Relaxed structures from a DFT study of Mn substituting for Ni at the (011) twin boundary in MnP-type NiSi

They can include metastable forms and reference structures, such as a clean host or a free molecule. Learned potentials proposed many of the starting structures, and made any amorphous part.

A periodic cell (MnNi47Si48, net moment 1.2 μB), relaxed in r2SCAN:
96
Lattice="10.2221 0 0 0 10.034 0 0 0 11.1379" pbc="T T T"
Si 2.954 2.488 0.535
Si 8.068 2.486 0.526
Si 2.961 5.832 0.515
Si 8.066 5.832 0.522
Si 2.953 9.177 0.534
Si 8.068 9.178 0.526
Ni 1.352 0.816 1.128
Ni 6.463 0.816 1.114
Ni 1.355 4.171 1.104
Ni 6.465 4.16 1.108
Ni 1.355 7.494 1.104
Ni 6.465 7.504 1.108
Ni 3.9 0.815 1.804
Ni 9.022 0.816 1.794
Ni 3.914 4.166 1.789
Ni 9.019 4.16 1.791
Ni 3.914 7.5 1.789
Ni 9.019 7.505 1.79
Si 0.405 2.498 2.38
Si 5.51 2.491 2.375
Si 0.396 5.833 2.379
Si 5.514 5.833 2.381
Si 0.405 9.167 2.38
Si 5.51 9.174 2.375
Si 2.22 0.816 3.343
Si 7.333 0.815 3.309
Si 2.23 4.175 3.293
Si 7.339 4.164 3.304
Si 2.229 7.489 3.293
Si 7.34 7.5 3.303
Ni 3.836 2.494 3.894
Ni 8.932 2.483 3.887
Ni 3.833 5.833 3.9
Ni 8.941 5.832 3.9
Ni 3.836 9.171 3.894
Ni 8.932 9.182 3.888
Ni 1.277 9.133 4.55
Ni 1.277 2.531 4.551
Ni 6.382 2.5 4.571
Ni 1.272 5.832 4.58
Ni 6.387 5.833 4.579
Ni 6.382 9.165 4.571
Si 4.797 0.816 5.147
Si 9.911 0.816 5.149
Si 4.778 4.162 5.173
Si 9.887 4.154 5.165
Si 4.778 7.504 5.174
Si 9.887 7.511 5.165
Si 2.962 2.498 6.09
Si 8.059 2.496 6.087
Si 2.941 5.832 6.103
Si 8.07 5.832 6.097
Si 2.962 9.168 6.09
Si 8.059 9.168 6.087
Mn 1.383 0.816 6.628
Ni 6.465 0.814 6.678
Ni 1.348 4.141 6.687
Ni 6.465 4.166 6.681
Ni 1.348 7.525 6.687
Ni 6.465 7.499 6.681
Ni 3.946 0.817 7.344
Ni 8.996 0.816 7.341
Ni 3.909 4.166 7.368
Ni 9.022 4.159 7.365
Ni 3.909 7.5 7.368
Ni 9.023 7.505 7.365
Si 0.405 5.832 7.946
Si 0.404 2.461 7.958
Si 5.51 2.491 7.953
Si 5.512 5.833 7.953
Si 0.404 9.205 7.957
Si 5.51 9.175 7.954
Si 2.202 0.815 8.825
Si 7.345 0.815 8.878
Si 2.224 4.154 8.885
Si 7.341 4.154 8.878
Si 2.225 7.51 8.885
Si 7.341 7.511 8.878
Ni 3.822 2.473 9.473
Ni 8.947 2.488 9.472
Ni 3.829 5.832 9.465
Ni 8.94 5.832 9.463
Ni 3.822 9.192 9.472
Ni 8.948 9.176 9.472
Ni 6.387 2.485 10.148
Ni 1.276 5.832 10.145
Ni 6.386 5.833 10.143
Ni 6.387 9.181 10.148
Ni 1.276 2.487 10.164
Ni 1.276 9.178 10.164
Si 4.782 0.816 10.742
Si 9.902 0.815 10.739
Si 4.783 4.156 10.728
Si 9.895 4.163 10.734
Si 4.783 7.509 10.727
Si 9.895 7.502 10.733

A periodic cell (MnNi79Si80, net moment 1.4 μB), relaxed in r2SCAN with the first 24 atoms held:
160
Lattice="5.111 6.4961 0 -5.111 6.4961 0 0 0 28.746" pbc="T T T"
Ni 1.278 2.086 0
Ni -1.278 2.733 0
Ni -1.278 5.334 0
Ni 3.833 5.334 0
Ni -3.833 5.981 0
Ni 1.278 5.981 0
Ni 1.278 8.582 0
Ni -1.278 9.229 0
Si -0.401 0.762 0.951
Si 0.401 4.01 0.951
Si -0.401 7.258 0.951
Si 0.401 10.507 0.951
Si -2.846 5.54 1.96
Si 2.265 5.54 1.96
Si -2.265 8.788 1.96
Si 2.846 8.788 1.96
Si -0.291 2.292 26.787
Si 0.291 5.54 26.787
Si -0.291 8.788 26.787
Si 0.291 12.036 26.787
Si -2.956 4.011 27.796
Si 2.155 4.01 27.796
Si -2.155 7.258 27.796
Si 2.956 7.258 27.796
Ni -1.219 4.213 2.69
Ni -3.893 7.461 2.688
Ni 1.217 7.462 2.688
Ni -1.218 10.709 2.686
Ni 1.316 3.666 3.071
Ni -1.317 6.913 3.07
Ni 3.795 6.912 3.072
Ni 1.315 10.161 3.07
Si -0.348 2.346 3.847
Si 0.345 5.596 3.846
Si -0.348 8.842 3.847
Si 0.346 12.09 3.848
Si -2.191 4 4.794
Si 2.926 3.998 4.792
Si -2.923 7.246 4.793
Si 2.186 7.248 4.794
Ni 1.241 2.701 5.589
Ni -1.241 5.948 5.592
Ni 3.868 5.948 5.589
Ni 1.238 9.197 5.592
Ni -1.32 2.118 5.931
Ni -3.795 5.365 5.934
Ni 1.317 5.364 5.928
Ni -1.317 8.612 5.933
Si 0.356 0.817 6.703
Si -0.361 4.064 6.705
Si 0.362 7.309 6.712
Si -0.365 10.56 6.712
Si -2.194 5.694 7.679
Si 2.924 5.697 7.675
Si -2.919 8.939 7.673
Si 2.19 8.942 7.673
Ni 1.241 4.39 8.448
Ni -1.241 7.643 8.455
Ni 3.87 7.65 8.454
Ni 1.233 10.888 8.452
Ni -1.312 3.803 8.779
Ni -3.81 7.048 8.778
Ni 1.323 7.057 8.791
Ni -1.312 10.306 8.794
Si 0.378 2.508 9.587
Si -0.367 5.754 9.579
Si 0.371 9 9.588
Si -0.381 12.258 9.619
Si -2.897 4.135 10.524
Si 2.208 4.149 10.535
Si -2.227 7.388 10.528
Si 2.925 7.339 10.563
Ni -1.238 2.83 11.28
Ni -3.847 6.052 11.32
Ni 1.197 6.064 11.317
Ni -1.242 9.292 11.29
Ni 1.33 2.286 11.702
Ni -1.343 5.522 11.684
Mn 3.752 5.484 11.749
Ni 1.353 8.756 11.681
Si -0.297 0.941 12.378
Si 0.258 4.184 12.429
Si -0.304 7.452 12.405
Si 0.304 10.665 12.421
Si -2.942 5.719 13.437
Si 2.129 5.726 13.441
Si -2.143 8.991 13.414
Si 2.963 8.98 13.412
Ni 3.836 6.992 14.341
Ni 1.27 3.746 14.375
Ni -1.279 4.397 14.406
Ni -1.276 7.007 14.375
Ni -3.822 7.652 14.369
Ni 1.277 7.655 14.385
Ni 1.288 10.242 14.384
Ni -1.286 10.899 14.409
Si -0.401 2.454 15.314
Si 0.4 5.726 15.325
Si -0.405 8.973 15.328
Si 0.403 12.224 15.318
Si -2.847 4.19 16.343
Si 2.267 4.184 16.332
Si -2.266 7.437 16.332
Si 2.849 7.429 16.312
Ni 1.218 2.268 17.058
Ni -1.216 5.515 17.061
Ni 3.894 5.512 17.057
Ni 1.223 8.762 17.051
Ni -1.313 2.81 17.436
Ni -3.795 6.065 17.446
Ni 1.32 6.064 17.441
Ni -1.316 9.309 17.453
Si -0.346 0.885 18.212
Si 0.346 4.135 18.213
Si -0.341 7.382 18.215
Si 0.348 10.629 18.215
Si -2.185 5.739 19.163
Si 2.925 5.736 19.161
Si -2.927 8.986 19.164
Si 2.189 8.985 19.157
Ni -1.241 3.789 19.962
Ni -3.87 7.036 19.963
Ni 1.244 7.037 19.962
Ni -1.241 10.285 19.964
Ni 1.316 4.375 20.297
Ni -1.316 7.625 20.295
Ni 3.794 7.623 20.293
Ni 1.318 10.87 20.297
Si 0.363 2.427 21.074
Si -0.362 5.678 21.075
Si 0.365 8.924 21.074
Si -0.363 12.172 21.074
Si -2.192 4.049 22.042
Si 2.919 4.049 22.043
Si -2.917 7.297 22.042
Si 2.195 7.297 22.042
Ni -1.238 2.103 22.817
Ni -3.872 5.351 22.818
Ni 1.239 5.351 22.819
Ni -1.238 8.598 22.818
Ni 1.314 2.688 23.155
Ni -1.314 5.936 23.155
Ni 3.797 5.936 23.155
Ni 1.315 9.184 23.155
Si 0.368 0.74 23.954
Si -0.368 3.987 23.954
Si 0.369 7.236 23.954
Si -0.368 10.483 23.954
Si -2.901 5.591 24.902
Si 2.21 5.591 24.903
Si -2.209 8.839 24.901
Si 2.902 8.839 24.901
Ni 1.24 3.662 25.675
Ni -1.239 6.911 25.675
Ni 3.872 6.91 25.676
Ni 1.24 10.158 25.675
Ni -1.337 4.211 26.058
Ni -3.774 7.459 26.058
Ni 1.337 7.459 26.058
Ni -1.337 10.707 26.058

A periodic cell (MnNi79Si80), relaxed in r2SCAN with the first 24 atoms held:
160
Lattice="5.111 6.4961 0 -5.111 6.4961 0 0 0 28.746" pbc="T T T"
Ni 1.278 2.086 0
Ni -1.278 2.733 0
Ni -1.278 5.334 0
Ni 3.833 5.334 0
Ni -3.833 5.981 0
Ni 1.278 5.981 0
Ni 1.278 8.582 0
Ni -1.278 9.229 0
Si -0.401 0.762 0.951
Si 0.401 4.01 0.951
Si -0.401 7.258 0.951
Si 0.401 10.507 0.951
Si -2.846 5.54 1.96
Si 2.265 5.54 1.96
Si -2.265 8.788 1.96
Si 2.846 8.788 1.96
Si -0.291 2.292 26.787
Si 0.291 5.54 26.787
Si -0.291 8.788 26.787
Si 0.291 12.036 26.787
Si -2.956 4.011 27.796
Si 2.155 4.01 27.796
Si -2.155 7.258 27.796
Si 2.956 7.258 27.796
Ni -1.219 4.212 2.688
Ni -3.893 7.46 2.689
Ni 1.218 7.46 2.689
Ni -1.219 10.708 2.691
Ni 1.315 3.664 3.071
Ni -1.317 6.912 3.073
Ni 3.795 6.911 3.072
Ni 1.315 10.16 3.072
Si -0.347 2.344 3.847
Si 0.345 5.592 3.848
Si -0.347 8.84 3.849
Si 0.347 12.089 3.848
Si -2.189 3.996 4.794
Si 2.922 3.994 4.795
Si -2.923 7.243 4.795
Si 2.186 7.242 4.794
Ni 1.24 2.695 5.593
Ni -1.242 5.944 5.597
Ni 3.868 5.942 5.592
Ni 1.24 9.19 5.593
Ni -1.32 2.111 5.932
Ni -3.793 5.36 5.935
Ni 1.315 5.359 5.934
Ni -1.319 8.608 5.937
Si 0.358 0.809 6.705
Si -0.362 4.055 6.707
Si 0.359 7.306 6.71
Si -0.359 10.554 6.708
Si -2.187 5.681 7.681
Si 2.916 5.681 7.676
Si -2.927 8.932 7.68
Si 2.189 8.93 7.677
Ni 1.232 4.383 8.462
Ni -1.245 7.631 8.46
Ni 3.871 7.629 8.452
Ni 1.243 10.881 8.46
Ni -1.313 3.79 8.783
Ni -3.8 7.042 8.783
Ni 1.309 7.041 8.787
Ni -1.316 10.287 8.78
Si 0.366 2.491 9.6
Si -0.38 5.743 9.607
Si 0.371 8.993 9.584
Si -0.373 12.238 9.579
Si -2.888 4.135 10.543
Si 2.211 4.128 10.534
Si -2.225 7.382 10.543
Si 2.898 7.381 10.538
Ni -1.241 2.81 11.312
Ni -3.883 6.045 11.306
Ni 1.242 6.054 11.3
Ni -1.24 9.309 11.293
Ni 1.338 2.273 11.714
Ni -1.342 5.533 11.722
Ni 3.778 5.503 11.672
Ni 1.331 8.758 11.685
Si -0.293 0.925 12.416
Si 0.271 4.188 12.435
Si 0.279 10.665 12.434
Si -0.284 7.44 12.451
Si -2.965 5.666 13.442
Si 2.178 5.663 13.408
Si -2.132 8.853 13.443
Si 2.949 8.921 13.431
Ni 1.306 3.684 14.355
Ni -1.279 4.317 14.372
Mn -1.279 6.895 14.374
Ni 3.832 6.947 14.374
Ni -3.876 7.575 14.372
Ni 1.318 7.575 14.374
Ni 1.248 10.18 14.395
Ni -1.279 10.835 14.372
Si -0.397 2.426 15.316
Si 0.407 5.665 15.306
Si -0.426 8.853 15.304
Si 0.376 12.159 15.339
Si -2.827 4.19 16.312
Si 2.275 4.171 16.314
Si -2.274 7.44 16.296
Si 2.847 7.423 16.332
Ni -1.215 5.534 17.026
Ni 1.216 8.771 17.032
Ni 1.223 2.264 17.06
Ni 3.887 5.504 17.075
Ni -1.316 2.811 17.435
Ni 1.326 6.046 17.441
Ni -3.799 6.055 17.447
Ni -1.317 9.31 17.454
Si -0.344 0.886 18.21
Si 0.331 4.137 18.204
Si -0.332 7.383 18.205
Si 0.343 10.626 18.213
Si -2.177 5.745 19.14
Si 2.187 8.989 19.146
Si 2.927 5.744 19.168
Si -2.928 8.993 19.162
Ni -1.244 3.791 19.964
Ni -3.866 7.042 19.96
Ni 1.243 7.043 19.964
Ni -1.241 10.288 19.967
Ni 1.312 4.386 20.286
Ni -1.311 7.632 20.287
Ni 3.794 7.63 20.295
Ni 1.322 10.881 20.285
Si 0.365 2.436 21.07
Si -0.37 5.682 21.065
Si 0.371 8.933 21.067
Si -0.362 12.178 21.071
Si -2.194 4.057 22.04
Si 2.913 4.059 22.039
Si -2.915 7.307 22.037
Si 2.197 7.306 22.042
Ni -1.236 2.112 22.815
Ni -3.871 5.36 22.814
Ni 1.237 5.361 22.812
Ni -1.237 8.609 22.81
Ni -1.314 5.945 23.149
Ni 1.314 2.695 23.154
Ni 3.798 5.942 23.154
Ni 1.315 9.192 23.153
Si 0.368 0.747 23.954
Si -0.367 3.996 23.953
Si 0.367 7.244 23.952
Si -0.367 10.491 23.952
Si -2.9 5.592 24.899
Si 2.208 5.593 24.898
Si -2.209 8.841 24.897
Si 2.903 8.841 24.899
Ni 1.24 3.664 25.675
Ni -1.239 6.913 25.674
Ni 3.871 6.912 25.676
Ni 1.24 10.161 25.676
Ni -1.337 4.212 26.059
Ni -3.773 7.46 26.059
Ni 1.337 7.46 26.058
Ni -1.337 10.708 26.056

A periodic cell (MnNi79Si80, net moment 1.3 μB), relaxed in r2SCAN with the first 24 atoms held:
160
Lattice="5.111 6.4961 0 -5.111 6.4961 0 0 0 28.746" pbc="T T T"
Ni 1.278 2.086 0
Ni -1.278 2.733 0
Ni -1.278 5.334 0
Ni 3.833 5.334 0
Ni -3.833 5.981 0
Ni 1.278 5.981 0
Ni 1.278 8.582 0
Ni -1.278 9.229 0
Si -0.401 0.762 0.951
Si 0.401 4.01 0.951
Si -0.401 7.258 0.951
Si 0.401 10.507 0.951
Si -2.846 5.54 1.96
Si 2.265 5.54 1.96
Si -2.265 8.788 1.96
Si 2.846 8.788 1.96
Si -0.291 2.292 26.787
Si 0.291 5.54 26.787
Si -0.291 8.788 26.787
Si 0.291 12.036 26.787
Si -2.956 4.011 27.796
Si 2.155 4.01 27.796
Si -2.155 7.258 27.796
Si 2.956 7.258 27.796
Ni -1.216 4.213 2.686
Ni -3.893 7.46 2.685
Ni 1.219 7.46 2.689
Ni -1.218 10.71 2.686
Ni 1.317 3.665 3.07
Ni -1.315 6.912 3.071
Ni 3.796 6.912 3.071
Ni 1.317 10.162 3.07
Si -0.345 2.345 3.844
Si 0.348 5.593 3.85
Si -0.348 8.844 3.843
Si 0.346 12.09 3.845
Si -2.183 3.997 4.789
Si 2.922 3.999 4.792
Si -2.923 7.242 4.791
Si 2.191 7.245 4.794
Ni 1.242 2.697 5.588
Ni -1.242 5.942 5.592
Ni 3.871 5.942 5.594
Ni 1.242 9.199 5.58
Ni -1.314 2.116 5.93
Ni -3.794 5.358 5.927
Ni 1.32 5.362 5.937
Ni -1.322 8.611 5.926
Si 0.365 0.812 6.697
Si -0.35 4.056 6.713
Si 0.357 7.314 6.69
Si -0.36 10.55 6.708
Si -2.188 5.675 7.677
Si 2.93 5.682 7.682
Si -2.923 8.943 7.676
Si 2.189 8.924 7.664
Ni -1.247 7.631 8.448
Ni 3.884 7.637 8.446
Ni 1.242 10.868 8.448
Ni 1.246 4.392 8.481
Ni 1.313 7.05 8.74
Ni -1.316 3.782 8.779
Ni -3.794 7.04 8.768
Ni -1.305 10.279 8.788
Si 0.377 2.487 9.598
Si -0.384 5.741 9.565
Si 0.377 8.97 9.607
Si -0.359 12.238 9.568
Si -2.907 4.136 10.538
Si -2.233 7.402 10.525
Si 2.89 7.412 10.52
Si 2.209 4.141 10.561
Ni -1.226 2.829 11.305
Ni -3.88 6.077 11.301
Mn 1.213 6.109 11.262
Ni -1.248 9.31 11.305
Ni 1.341 2.267 11.723
Ni -1.375 5.53 11.671
Ni 3.793 5.545 11.66
Ni 1.327 8.805 11.723
Si -0.291 0.951 12.425
Si 0.32 4.243 12.375
Si -0.301 7.439 12.432
Si 0.269 10.704 12.418
Si -2.953 5.721 13.423
Si 2.153 5.714 13.399
Si -2.152 8.964 13.431
Si 2.961 8.965 13.417
Ni 1.264 3.728 14.371
Ni -1.28 4.39 14.376
Ni -1.287 6.999 14.393
Ni 3.826 6.993 14.381
Ni -3.838 7.641 14.382
Ni 1.275 7.636 14.355
Ni 1.275 10.236 14.359
Ni -1.294 10.889 14.397
Si -0.413 2.464 15.327
Si 0.399 5.715 15.318
Si -0.397 8.962 15.329
Si 0.397 12.208 15.314
Si -2.845 4.184 16.321
Si 2.264 4.187 16.327
Si -2.267 7.44 16.344
Si 2.833 7.434 16.332
Ni 1.212 2.275 17.051
Ni -1.224 5.517 17.063
Ni 3.89 5.516 17.057
Ni 1.215 8.767 17.069
Ni -1.324 2.816 17.448
Ni -3.798 6.062 17.438
Ni 1.311 6.059 17.444
Ni -1.317 9.316 17.45
Si -0.347 0.888 18.213
Si 0.338 4.135 18.217
Si -0.347 7.383 18.217
Si 0.343 10.635 18.217
Si -2.191 5.741 19.163
Si 2.922 5.739 19.161
Si -2.929 8.988 19.161
Si 2.182 8.989 19.169
Ni -1.245 3.792 19.966
Ni -3.873 7.039 19.965
Ni 1.24 7.037 19.964
Ni -1.245 10.288 19.965
Ni 1.313 4.377 20.299
Ni -1.32 7.626 20.298
Ni 3.792 7.625 20.296
Ni 1.314 10.876 20.299
Si 0.36 2.43 21.074
Si -0.366 5.679 21.076
Si 0.36 8.927 21.076
Si -0.368 12.175 21.075
Si -2.196 4.052 22.044
Si 2.916 4.052 22.044
Si -2.919 7.3 22.044
Si 2.192 7.299 22.043
Ni -1.24 2.105 22.819
Ni -3.874 5.354 22.819
Ni 1.237 5.353 22.82
Ni -1.24 8.601 22.819
Ni 1.313 2.691 23.155
Ni -1.316 5.938 23.157
Ni 3.795 5.938 23.156
Ni 1.313 9.185 23.157
Si 0.367 0.742 23.956
Si -0.37 3.989 23.956
Si 0.367 7.238 23.956
Si -0.37 10.485 23.956
Si -2.902 5.591 24.903
Si 2.209 5.592 24.903
Si -2.21 8.84 24.902
Si 2.901 8.839 24.903
Ni 1.239 3.663 25.676
Ni -1.24 6.911 25.676
Ni 3.871 6.911 25.676
Ni 1.239 10.159 25.676
Ni -1.337 4.211 26.059
Ni -3.774 7.459 26.06
Ni 1.337 7.459 26.06
Ni -1.337 10.708 26.059

A periodic cell (MnNi79Si80, net moment 2.2 μB), relaxed in r2SCAN with the first 24 atoms held:
160
Lattice="5.111 6.4961 0 -5.111 6.4961 0 0 0 28.746" pbc="T T T"
Ni 1.278 2.086 0
Ni -1.278 2.733 0
Ni -1.278 5.334 0
Ni 3.833 5.334 0
Ni -3.833 5.981 0
Ni 1.278 5.981 0
Ni 1.278 8.582 0
Ni -1.278 9.229 0
Si -0.401 0.762 0.951
Si 0.401 4.01 0.951
Si -0.401 7.258 0.951
Si 0.401 10.507 0.951
Si -2.846 5.54 1.96
Si 2.265 5.54 1.96
Si -2.265 8.788 1.96
Si 2.846 8.788 1.96
Si -0.291 2.292 26.787
Si 0.291 5.54 26.787
Si -0.291 8.788 26.787
Si 0.291 12.036 26.787
Si -2.956 4.011 27.796
Si 2.155 4.01 27.796
Si -2.155 7.258 27.796
Si 2.956 7.258 27.796
Ni -1.217 4.212 2.685
Ni -3.893 7.46 2.686
Ni 1.219 7.46 2.687
Ni -1.218 10.708 2.686
Ni 1.317 3.664 3.07
Ni -1.316 6.911 3.069
Ni 3.796 6.912 3.07
Ni 1.317 10.159 3.07
Si -0.345 2.344 3.842
Si 0.347 5.593 3.842
Si -0.346 8.84 3.842
Si 0.347 12.089 3.841
Si -2.184 3.991 4.788
Si 2.926 3.992 4.789
Si -2.922 7.24 4.789
Si 2.189 7.239 4.79
Ni 1.243 2.692 5.587
Ni -1.24 5.941 5.587
Ni 3.873 5.941 5.587
Ni 1.244 9.188 5.586
Ni -1.314 2.107 5.926
Ni -3.791 5.355 5.922
Ni 1.319 5.355 5.924
Ni -1.315 8.604 5.926
Si 0.367 0.806 6.701
Si -0.361 4.054 6.7
Si 0.365 7.302 6.7
Si -0.359 10.551 6.699
Si -2.19 5.687 7.667
Si 2.922 5.685 7.667
Si -2.916 8.933 7.667
Si 2.196 8.932 7.665
Ni 1.241 4.385 8.44
Ni -1.236 7.632 8.446
Ni 3.876 7.631 8.444
Ni 1.244 10.882 8.441
Ni -1.313 3.799 8.779
Ni -3.793 7.048 8.782
Ni 1.318 7.046 8.778
Ni -1.31 10.295 8.778
Si 0.369 2.5 9.575
Si -0.365 5.745 9.578
Si 0.377 8.998 9.571
Si -0.357 12.241 9.58
Si 2.206 4.139 10.523
Si -2.9 4.152 10.527
Si -2.204 7.391 10.531
Si 2.91 7.388 10.527
Ni -1.241 2.825 11.297
Ni -3.865 6.077 11.321
Ni 1.244 6.074 11.291
Ni -1.229 9.325 11.281
Ni 1.335 2.273 11.669
Ni -1.332 5.518 11.681
Ni 3.776 5.514 11.67
Ni 1.342 8.772 11.669
Si -0.311 0.95 12.402
Si 0.295 4.193 12.414
Si -0.281 7.443 12.4
Si 0.294 10.687 12.413
Si -2.945 5.703 13.439
Si 2.159 5.741 13.415
Si -2.142 9.009 13.386
Si 2.956 8.984 13.421
Ni 1.277 3.799 14.374
Ni -1.283 4.411 14.385
Ni -1.263 7.031 14.363
Ni 3.817 7.032 14.384
Mn -3.835 7.672 14.373
Ni 1.276 7.655 14.373
Ni 1.277 10.227 14.374
Ni -1.274 10.907 14.357
Si 0.395 5.741 15.332
Si -0.404 8.985 15.325
Si 0.387 12.199 15.309
Si -0.416 2.513 15.36
Si -2.851 4.193 16.334
Si 2.26 4.195 16.334
Si -2.246 7.448 16.344
Si 2.835 7.444 16.346
Ni 1.218 2.276 17.076
Ni -1.223 5.516 17.078
Ni 3.886 5.52 17.068
Ni 1.212 8.775 17.077
Ni -3.803 6.079 17.426
Ni -1.316 9.322 17.45
Ni -1.328 2.83 17.466
Ni 1.31 6.076 17.456
Si -0.353 0.896 18.216
Si 0.348 4.141 18.224
Si -0.356 7.39 18.22
Si 0.343 10.65 18.219
Si -2.199 5.746 19.168
Si 2.919 5.747 19.17
Si -2.926 8.997 19.171
Si 2.177 8.999 19.175
Ni -1.247 3.8 19.969
Ni -3.875 7.049 19.965
Ni 1.237 7.047 19.969
Ni -1.244 10.296 19.968
Ni 1.313 4.386 20.306
Ni -1.322 7.632 20.303
Ni 3.791 7.634 20.301
Ni 1.311 10.883 20.306
Si 0.36 2.438 21.079
Si -0.368 5.686 21.08
Si 0.358 8.933 21.081
Si -0.367 12.184 21.08
Si -2.197 4.056 22.047
Si 2.916 4.055 22.047
Si -2.923 7.303 22.046
Si 2.19 7.303 22.047
Ni -1.242 2.109 22.821
Ni -3.876 5.356 22.825
Ni 1.236 5.356 22.823
Ni -1.242 8.604 22.821
Ni 1.312 2.693 23.16
Ni -1.318 5.942 23.16
Ni 3.795 5.941 23.16
Ni 1.311 9.189 23.161
Si 0.366 0.745 23.958
Si -0.371 3.992 23.957
Si 0.366 7.24 23.957
Si -0.371 10.488 23.958
Si -2.903 5.593 24.906
Si 2.208 5.593 24.905
Si -2.21 8.841 24.905
Si 2.902 8.841 24.905
Ni 1.239 3.664 25.677
Ni -1.24 6.912 25.677
Ni 3.871 6.912 25.678
Ni 1.239 10.159 25.677
Ni -1.337 4.212 26.061
Ni -3.774 7.46 26.061
Ni 1.337 7.461 26.06
Ni -1.338 10.708 26.061

A slab (MnNi79Si80, net moment 1.6 μB), relaxed in r2SCAN with the first 24 atoms held:
160
Lattice="5.111 6.4961 0 -5.111 6.4961 0 0 0 40.47" pbc="T T F"
Si -0.293 2.347 19.711
Si 0.298 5.595 19.711
Si -0.293 8.843 19.711
Si 0.298 12.091 19.711
Si -2.95 4.055 20.719
Si 2.161 4.055 20.719
Si -2.156 7.303 20.719
Si 2.955 7.303 20.719
Ni 1.278 2.13 21.662
Ni -1.276 2.772 21.68
Ni -1.273 5.379 21.662
Ni 3.838 5.378 21.662
Ni -3.829 6.02 21.68
Ni 1.282 6.02 21.68
Ni 1.278 8.627 21.662
Ni -1.276 9.268 21.68
Si -0.399 0.802 22.62
Si 0.404 4.05 22.62
Si -0.399 7.298 22.62
Si 0.404 10.546 22.62
Si -2.842 5.568 23.636
Si 2.269 5.568 23.636
Si -2.263 8.816 23.636
Si 2.848 8.816 23.636
Si -2.964 5.681 6.494
Si 2.149 5.66 6.511
Si 2.959 8.94 6.468
Si -2.158 8.959 6.55
Ni 1.277 3.739 7.333
Ni -1.272 6.988 7.253
Ni 3.828 6.98 7.26
Ni 1.288 10.239 7.279
Ni -3.775 7.619 7.436
Ni -1.343 4.388 7.486
Ni 1.354 7.621 7.471
Ni -1.338 10.874 7.554
Si -0.383 2.433 8.165
Si 0.347 5.704 8.223
Si -0.323 8.922 8.194
Si 0.36 12.201 8.226
Si -2.214 7.399 9.238
Si 2.874 7.428 9.238
Si -2.881 4.203 9.259
Si 2.216 4.215 9.302
Mn 1.205 2.227 9.959
Ni -1.21 5.494 10.045
Ni 3.879 5.518 10.037
Ni 1.238 8.755 10.022
Ni -1.33 2.821 10.328
Ni -1.286 9.316 10.308
Ni -3.804 6.051 10.366
Ni 1.314 6.102 10.371
Si -0.369 0.89 11.143
Si 0.379 4.114 11.115
Si -0.354 7.399 11.135
Si 0.352 10.627 11.13
Si -2.191 5.806 12.095
Si 2.916 5.805 12.104
Si 2.21 9.045 12.093
Si -2.906 9.061 12.063
Ni -1.229 3.864 12.877
Ni -3.866 7.119 12.866
Ni 1.241 7.108 12.889
Ni -1.244 10.354 12.89
Ni 1.319 4.452 13.218
Ni -1.317 7.694 13.214
Ni 3.796 7.692 13.227
Ni 1.319 10.943 13.202
Si 0.369 2.504 13.997
Si -0.361 5.751 14.001
Si 0.365 8.999 13.992
Si -0.353 12.246 13.998
Si -2.194 4.112 14.956
Si 2.915 4.116 14.967
Si -2.915 7.363 14.955
Si 2.196 7.363 14.967
Ni -1.236 2.168 15.742
Ni -3.868 5.416 15.738
Ni 1.239 5.418 15.742
Ni -1.236 8.666 15.736
Ni 1.316 2.749 16.086
Ni -1.314 5.997 16.086
Ni 3.801 5.999 16.086
Ni 1.318 9.247 16.084
Si 0.372 0.802 16.876
Si -0.365 4.05 16.875
Si 0.366 7.3 16.875
Si -0.363 10.547 16.876
Si -2.904 5.648 17.826
Si 2.208 5.648 17.826
Si -2.202 8.896 17.824
Si 2.907 8.897 17.826
Ni 1.243 3.716 18.6
Ni -1.238 6.965 18.602
Ni 3.874 6.966 18.6
Ni 1.242 10.212 18.602
Ni -1.334 4.271 18.977
Ni -3.772 7.518 18.978
Ni 1.338 7.518 18.977
Ni -1.333 10.767 18.978
Ni -1.215 4.238 24.355
Ni -3.89 7.486 24.355
Ni 1.221 7.486 24.356
Ni -1.215 10.734 24.355
Ni 1.318 3.692 24.744
Ni -1.312 6.94 24.744
Ni 3.799 6.94 24.744
Ni 1.318 10.188 24.744
Si -0.339 2.37 25.516
Si 0.346 5.619 25.516
Si -0.339 8.867 25.515
Si 0.346 12.115 25.516
Si -2.185 4.018 26.464
Si 2.925 4.018 26.464
Si -2.919 7.266 26.464
Si 2.192 7.266 26.465
Ni 1.244 2.715 27.268
Ni -1.238 5.963 27.267
Ni 3.873 5.963 27.268
Ni 1.244 9.211 27.267
Ni -1.315 2.132 27.596
Ni -3.79 5.38 27.596
Ni 1.321 5.38 27.596
Ni -1.315 8.628 27.596
Si 0.357 0.827 28.376
Si -0.351 4.075 28.376
Si 0.357 7.323 28.376
Si -0.351 10.571 28.377
Si -2.192 5.676 29.345
Si 2.919 5.676 29.345
Si -2.913 8.923 29.345
Si 2.198 8.924 29.345
Ni 1.252 4.366 30.131
Ni -1.246 7.614 30.131
Ni 3.865 7.614 30.131
Ni 1.252 10.862 30.131
Ni -1.32 3.785 30.439
Ni -3.785 7.033 30.439
Ni 1.326 7.033 30.439
Ni -1.32 10.281 30.439
Si 0.34 2.473 31.21
Si -0.333 5.721 31.21
Si 0.34 8.97 31.21
Si -0.333 12.218 31.21
Si -2.898 3.955 32.262
Si 2.213 3.955 32.262
Si -2.207 7.203 32.262
Si 2.904 7.203 32.262
Ni -1.206 2.643 32.953
Ni -3.899 5.891 32.953
Ni 1.212 5.891 32.953
Ni -1.206 9.139 32.953
Ni 1.279 2.009 33.189
Ni -1.272 5.257 33.189
Ni 3.839 5.257 33.189
Ni 1.279 8.505 33.189
Si -0.4 0.707 33.965
Si 0.406 3.955 33.965
Si -0.4 7.203 33.965
Si 0.406 10.451 33.965
